Relaxed structures: V6IrAu

In V6IrAu, every Ir atom was replaced by Cu or Zn. Each began in the structure of V6IrAu, and the atoms and the lattice relaxed within its symmetry.

V6IrAu (Pm-3), relaxed in LDA (VASP):
{"group": "Pm-3", "cell": {"a": 4.734}, "sites": [["Au", "1b", 0.5, 0.5, 0.5], ["Ir", "1a", 0, 0, 0], ["V", "6f", 0, 0.5, 0.2437]]}

V6IrAu (Pm-3), relaxed in r2SCAN+rVV10 (our DFT code):
{"group": "Pm-3", "cell": {"a": 4.781}, "sites": [["Au", "1b", 0.5, 0.5, 0.5], ["Ir", "1a", 0, 0, 0], ["V", "6f", 0, 0.5, 0.2438]]}

V6CuAu (Pm-3), spin-polarized, relaxed in PBEsol (our DFT code):
{"group": "Pm-3", "cell": {"a": 4.735}, "sites": [["Au", "1b", 0.5, 0.5, 0.5], ["Cu", "1a", 0, 0, 0], ["V", "6f", 0, 0.5, 0.2439]]}

V6CuAu (Pm-3), spin-polarized, relaxed in LDA (VASP) (doubtful):
{"group": "Pm-3", "cell": {"a": 4.696}, "sites": [["Au", "1b", 0.5, 0.5, 0.5], ["Cu", "1a", 0, 0, 0], ["V", "6f", 0, 0.5, 0.243]]}

V6CuAu (Pm-3), spin-polarized, relaxed in r2SCAN+rVV10 (our DFT code):
{"group": "Pm-3", "cell": {"a": 4.753}, "sites": [["Au", "1b", 0.5, 0.5, 0.5], ["Cu", "1a", 0, 0, 0], ["V", "6f", 0, 0.5, 0.2435]]}

V6CuAu (Pm-3), spin-polarized, relaxed in HSE06 (our DFT code) (doubtful):
{"group": "Pm-3", "cell": {"a": 4.765}, "sites": [["Au", "1b", 0.5, 0.5, 0.5], ["Cu", "1a", 0, 0, 0], ["V", "6f", 0, 0.5, 0.2428]]}

V6ZnAu (Pm-3), spin-polarized, relaxed in PBEsol (our DFT code):
{"group": "Pm-3", "cell": {"a": 4.76}, "sites": [["Au", "1b", 0.5, 0.5, 0.5], ["V", "6f", 0, 0.5, 0.248], ["Zn", "1a", 0, 0, 0]]}

V6ZnAu (Pm-3), spin-polarized, relaxed in LDA (VASP) (doubtful):
{"group": "Pm-3", "cell": {"a": 4.721}, "sites": [["Au", "1b", 0.5, 0.5, 0.5], ["V", "6f", 0, 0.5, 0.2481], ["Zn", "1a", 0, 0, 0]]}

V6ZnAu (Pm-3), spin-polarized, relaxed in r2SCAN+rVV10 (our DFT code):
{"group": "Pm-3", "cell": {"a": 4.78}, "sites": [["Au", "1b", 0.5, 0.5, 0.5], ["V", "6f", 0, 0.5, 0.2469], ["Zn", "1a", 0, 0, 0]]}

V6ZnAu (Pm-3), spin-polarized, relaxed in HSE06 (our DFT code) (doubtful):
{"group": "Pm-3", "cell": {"a": 4.798}, "sites": [["Au", "1b", 0.5, 0.5, 0.5], ["V", "6f", 0, 0.5, 0.2479], ["Zn", "1a", 0, 0, 0]]}
